Relaxed structures: Cmmm BiTi8O7(010) on Fm-3m TiC(100)

2 cells of BiTi8O7(010) on 5 of TiC(100), with [001] along [011]; the film is strained by +1.6% and −1.9% in the plane and +0.6% along its normal. The learned potential PET-MAD placed the film on the substrate, for up to three pairs of terminations. DFT then relaxed up to 6 Å on each side of the interface, with the rest of the substrate held and the rest of the film rigid, and the same atoms of each slab alone.

The interface (4 Bi, 30 C, 28 O and 62 Ti atoms), relaxed in r2SCAN+rVV10:
124
Lattice="3.0589 0 0 0 15.2945 0 0 0 40.96" pbc="T T F"
C 3.058 0 6.559
C 3.058 3.059 6.559
C 3.058 6.118 6.559
C 3.058 9.177 6.559
C 3.058 12.236 6.559
Ti 1.528 1.53 6.66
Ti 1.528 4.589 6.66
Ti 1.528 7.648 6.66
Ti 1.528 10.707 6.66
Ti 1.528 13.766 6.66
Ti 3.058 0.002 8.749
C 1.528 1.529 8.732
Ti 3.058 3.061 8.749
C 1.528 4.588 8.732
Ti 3.058 6.12 8.749
C 1.528 7.647 8.732
Ti 3.058 9.178 8.749
C 1.528 10.706 8.732
Ti 3.058 12.237 8.749
C 1.528 13.764 8.732
C 3.059 -0.001 10.885
Ti 1.528 1.532 10.893
C 3.059 3.058 10.885
Ti 1.528 4.591 10.893
C 3.059 6.117 10.885
Ti 1.528 7.649 10.893
C 3.059 9.176 10.885
Ti 1.528 10.708 10.893
C 3.059 12.235 10.885
Ti 1.528 13.767 10.893
C 1.529 4.575 13.043
Ti 3.058 6.103 13.016
C 1.529 7.648 13.003
Ti 3.058 9.193 13.016
C 1.529 10.722 13.043
Ti 3.058 0.001 13.08
C 1.529 1.52 13.099
Ti 3.058 3.049 13.066
Ti 3.058 12.247 13.066
C 1.529 13.776 13.099
C 3.058 6.118 15.144
Ti 1.529 7.648 15.083
C 3.058 9.178 15.144
C 3.058 3.069 15.248
Ti 1.529 4.596 15.175
Ti 1.529 10.7 15.175
C 3.058 12.226 15.248
C 3.058 0 15.328
Ti 1.529 1.55 15.258
Ti 1.529 13.746 15.258
Ti 3.058 6.203 17.183
C 1.529 7.648 17.195
Ti 3.058 9.092 17.183
Ti 3.058 3.195 17.334
Ti 3.058 12.101 17.334
Ti 0 0 17.387
C 1.529 4.715 17.425
C 1.529 10.581 17.425
C 1.529 1.627 17.568
C 1.529 13.668 17.568
Ti 1.529 4.938 19.535
Ti 1.529 10.357 19.536
Ti 1.529 2.227 19.596
O 3.059 3.548 19.589
O 3.059 11.748 19.589
Ti 1.529 13.069 19.596
Bi 3.058 7.649 19.83
Bi 3.059 0.001 20.208
O 1.53 5.165 21.677
O 1.53 10.133 21.677
O 1.529 2.448 21.778
O 1.53 12.849 21.778
Ti 0 6.229 22.562
Ti 0 9.068 22.563
Ti 0 1.448 22.674
O 1.53 7.648 22.739
Ti 0 13.849 22.674
O 1.529 0.001 22.809
Ti 1.53 3.842 23.152
Ti 1.53 11.455 23.152
Ti 1.53 -0.001 24.714
Ti 1.53 7.647 24.714
O 1.53 3.825 25.151
O 1.53 11.472 25.151
Ti 0 2.407 25.274
Ti 0 5.244 25.278
Ti 0 10.054 25.274
Ti 0 12.891 25.278
O 1.527 1.373 26.153
O 1.532 6.277 26.157
O 1.527 9.02 26.153
O 1.532 13.924 26.157
O 0.001 0 28.166
Ti 1.527 1.292 28.161
Bi 0 3.825 28.163
Ti 1.534 6.355 28.168
O 0.001 7.647 28.166
Ti 1.527 8.94 28.161
Bi 0 11.472 28.163
Ti 1.534 14.002 28.168
O 1.534 1.391 30.165
O 1.533 6.268 30.167
O 1.534 9.038 30.165
O 1.533 13.915 30.167
Ti 0.005 2.43 31.065
Ti 0.003 5.228 31.067
Ti 0.005 10.078 31.065
Ti 0.003 12.875 31.067
O 1.531 3.83 31.196
O 1.531 11.477 31.196
Ti 1.53 0.007 31.562
Ti 1.53 7.654 31.562
Ti 1.532 3.826 33.213
Ti 1.532 11.474 33.213
O 1.531 0.004 33.534
O 1.531 7.652 33.534
Ti 0.007 1.462 33.649
Ti 0 6.193 33.647
Ti 0.007 9.109 33.649
Ti 0 13.84 33.647
O 1.536 2.367 34.455
O 1.529 5.285 34.453
O 1.536 10.014 34.455
O 1.529 12.932 34.453

The strained slab of Cmmm BiTi8O7(010) alone (4 Bi, 28 O and 32 Ti atoms), relaxed in r2SCAN+rVV10:
64
Lattice="3.0589 0 0 0 15.2945 0 0 0 28" pbc="T T F"
Bi 0.001 0.002 6.504
Bi 0.001 7.649 6.504
O 0.001 3.826 6.573
O 0.001 11.473 6.574
Ti 1.531 2.492 6.886
Ti 1.53 5.159 6.886
Ti 1.531 10.139 6.886
Ti 1.53 12.806 6.886
O 1.53 2.501 8.797
O 1.53 5.152 8.797
O 1.53 10.148 8.797
O 1.53 12.8 8.797
Ti 0.001 1.405 9.622
Ti 0.001 6.249 9.622
Ti 0.001 9.052 9.622
Ti 0.001 13.896 9.622
O 1.53 0.003 9.731
O 1.53 7.65 9.731
Ti 1.53 3.827 10.241
Ti 1.53 11.475 10.241
Ti 1.53 0.001 11.752
Ti 1.53 7.648 11.752
O 1.53 3.826 12.189
O 1.53 11.474 12.189
Ti 0.001 2.409 12.312
Ti 0 5.245 12.316
Ti 0.001 10.056 12.312
Ti 0 12.892 12.316
O 1.528 1.374 13.191
O 1.532 6.278 13.195
O 1.528 9.021 13.191
O 1.532 13.926 13.195
O 0.002 0.001 15.204
Ti 1.528 1.294 15.199
Bi 0.001 3.826 15.201
Ti 1.535 6.356 15.206
O 0.002 7.648 15.204
Ti 1.528 8.941 15.199
Bi 0.001 11.473 15.201
Ti 1.535 14.004 15.206
O 1.535 1.392 17.203
O 1.534 6.27 17.205
O 1.535 9.039 17.203
O 1.534 13.917 17.205
Ti 0.006 2.432 18.103
Ti 0.004 5.23 18.105
Ti 0.006 10.079 18.103
Ti 0.004 12.877 18.105
O 1.532 3.831 18.234
O 1.532 11.478 18.234
Ti 1.531 0.008 18.6
Ti 1.531 7.655 18.6
Ti 1.533 3.828 20.251
Ti 1.533 11.475 20.251
O 1.532 0.006 20.572
O 1.532 7.653 20.572
Ti 0.008 1.463 20.687
Ti 0.001 6.194 20.685
Ti 0.008 9.11 20.687
Ti 0.001 13.842 20.685
O 1.536 2.368 21.493
O 1.529 5.286 21.491
O 1.536 10.016 21.493
O 1.529 12.934 21.491

The interface (4 Bi, 30 C, 28 O and 62 Ti atoms), relaxed in r2SCAN+rVV10:
124
Lattice="3.0589 0 0 0 15.2945 0 0 0 40.96" pbc="T T F"
C 3.058 0 6.606
C 3.058 3.059 6.606
C 3.058 6.118 6.606
C 3.058 9.177 6.606
C 3.058 12.236 6.606
Ti 1.528 1.53 6.707
Ti 1.528 4.589 6.707
Ti 1.528 7.648 6.707
Ti 1.528 10.707 6.707
Ti 1.528 13.766 6.707
Ti 3.058 0.002 8.796
C 1.528 1.529 8.78
Ti 3.058 3.061 8.796
C 1.528 4.588 8.78
Ti 3.058 6.12 8.796
C 1.528 7.647 8.78
Ti 3.058 9.178 8.796
C 1.528 10.706 8.78
Ti 3.058 12.237 8.796
C 1.528 13.764 8.78
C 3.059 -0.001 10.933
Ti 1.528 1.532 10.941
C 3.059 3.058 10.933
Ti 1.528 4.591 10.941
C 3.059 6.117 10.933
Ti 1.528 7.649 10.941
C 3.059 9.176 10.933
Ti 1.528 10.708 10.941
C 3.059 12.235 10.933
Ti 1.528 13.767 10.941
Ti 3.058 0.005 13.093
C 1.529 1.534 13.1
Ti 3.058 3.061 13.102
C 1.529 4.589 13.13
Ti 3.058 6.117 13.102
C 1.529 7.644 13.1
Ti 3.058 9.173 13.093
C 1.529 10.712 13.104
Ti 3.058 12.236 13.091
C 1.529 13.761 13.104
Ti 1.529 1.541 15.246
Ti 1.529 7.637 15.247
C 3.058 9.193 15.246
Ti 1.529 10.697 15.231
Ti 1.529 13.776 15.23
C 3.058 15.28 15.246
C 3.058 3.078 15.304
Ti 1.529 4.589 15.259
C 3.058 6.1 15.305
C 3.058 12.237 15.277
C 1.529 1.484 17.34
C 1.529 7.694 17.341
Ti 3.058 12.235 17.334
Ti 3.058 0.013 17.36
Ti 3.058 3.007 17.44
Ti 3.058 6.171 17.44
Ti 3.058 9.167 17.361
C 1.529 10.758 17.499
C 1.529 13.714 17.503
C 1.529 4.588 17.745
O 3.058 9.522 19.389
O 3.058 14.961 19.387
O 3.058 2.274 19.505
O 3.058 6.912 19.508
Ti 1.528 10.757 19.733
Ti 1.528 13.722 19.715
O 3.058 12.24 19.891
Ti 1.529 3.213 20.259
Ti 1.528 5.975 20.266
O 3.058 4.594 20.459
Ti 3.058 0.834 20.835
Ti 3.058 8.352 20.835
Ti 3.058 12.244 22.063
Ti 3.058 4.593 22.387
O 3.058 0.733 22.805
O 3.058 8.458 22.804
Ti 1.528 9.889 22.827
Ti 1.528 14.598 22.829
Ti 1.528 2.134 22.919
Ti 1.528 7.054 22.918
O 3.058 10.96 23.635
O 3.057 13.523 23.636
O 3.058 3.22 23.773
O 3.057 5.969 23.77
Bi 1.528 0.772 25.716
Ti 0.003 3.302 25.722
O 1.529 4.594 25.72
Ti 3.055 5.887 25.715
Bi 1.528 8.419 25.716
Ti 0.003 10.949 25.722
O 1.529 12.241 25.72
Ti 3.055 13.534 25.715
O 3.058 3.225 27.728
O 3.056 5.966 27.726
O 3.058 10.872 27.728
O 3.056 13.613 27.726
Ti 1.528 2.186 28.607
Ti 1.528 7.005 28.602
Ti 1.528 9.833 28.607
Ti 1.528 14.652 28.602
O 3.057 0.772 28.73
O 3.057 8.419 28.73
Ti 3.057 4.596 29.168
Ti 3.057 12.244 29.168
Ti 3.057 0.767 30.687
Ti 3.057 8.414 30.687
O 3.056 4.593 31.16
O 3.056 12.241 31.16
Ti 1.528 3.204 31.261
Ti 1.528 5.981 31.262
Ti 1.528 10.851 31.261
Ti 1.528 13.628 31.262
O 3.056 2.123 32.118
O 0.001 7.061 32.122
O 3.056 9.77 32.118
O 0.001 14.709 32.122
Ti 3.053 2.081 34.008
Ti 3.057 7.087 34.013
Ti 3.053 9.728 34.008
Ti 3.057 14.734 34.013
O 1.526 0.76 34.276
O 1.526 8.408 34.276
Bi 1.532 4.584 34.407
Bi 1.532 12.231 34.407

The strained slab of Cmmm BiTi8O7(010) alone (4 Bi, 28 O and 32 Ti atoms), relaxed in r2SCAN+rVV10:
64
Lattice="3.0589 0 0 0 15.2945 0 0 0 28" pbc="T T F"
O 0 2.157 6.532
O 0 6.985 6.533
O 0 9.804 6.532
O 0 14.632 6.533
Ti 1.53 3.107 7.303
O 0.001 4.57 7.33
Ti 1.53 6.034 7.304
Ti 1.53 10.754 7.304
O 0.001 12.217 7.33
Ti 1.53 13.681 7.304
Ti 0 0.748 7.815
Ti 0 8.395 7.815
Ti 0 4.568 9.35
Ti 0 12.216 9.35
O 0 0.746 9.805
O 0 8.393 9.805
Ti 1.53 2.162 9.934
Ti 1.529 6.979 9.932
Ti 1.53 9.809 9.934
Ti 1.529 14.626 9.932
O 0 3.222 10.802
O 3.058 5.917 10.799
O 0 10.869 10.802
O 3.058 13.564 10.799
Bi 1.53 0.746 12.8
Ti 0.005 3.276 12.806
O 1.53 4.568 12.803
Ti 3.057 5.861 12.798
Bi 1.53 8.393 12.8
Ti 0.005 10.923 12.806
O 1.53 12.215 12.803
Ti 3.057 13.508 12.798
O 0.001 3.199 14.812
O 3.058 5.94 14.81
O 0.001 10.846 14.812
O 3.058 13.587 14.81
Ti 1.53 2.16 15.691
Ti 1.529 6.979 15.686
Ti 1.53 9.807 15.691
Ti 1.529 14.626 15.686
O 0 0.746 15.814
O 0 8.393 15.814
Ti 0 4.571 16.252
Ti 0 12.218 16.252
Ti 0 0.741 17.771
Ti 0 8.388 17.771
O 3.057 4.567 18.244
O 3.057 12.215 18.244
Ti 1.529 3.178 18.344
Ti 1.53 5.955 18.346
Ti 1.529 10.825 18.344
Ti 1.53 13.602 18.346
O 3.058 2.096 19.202
O 0.002 7.035 19.205
O 3.058 9.744 19.202
O 0.002 14.683 19.205
Ti 3.055 2.055 21.092
Ti 0 7.061 21.096
Ti 3.055 9.702 21.092
Ti 0 14.708 21.096
O 1.527 0.735 21.359
O 1.527 8.382 21.359
Bi 1.534 4.558 21.491
Bi 1.534 12.205 21.491
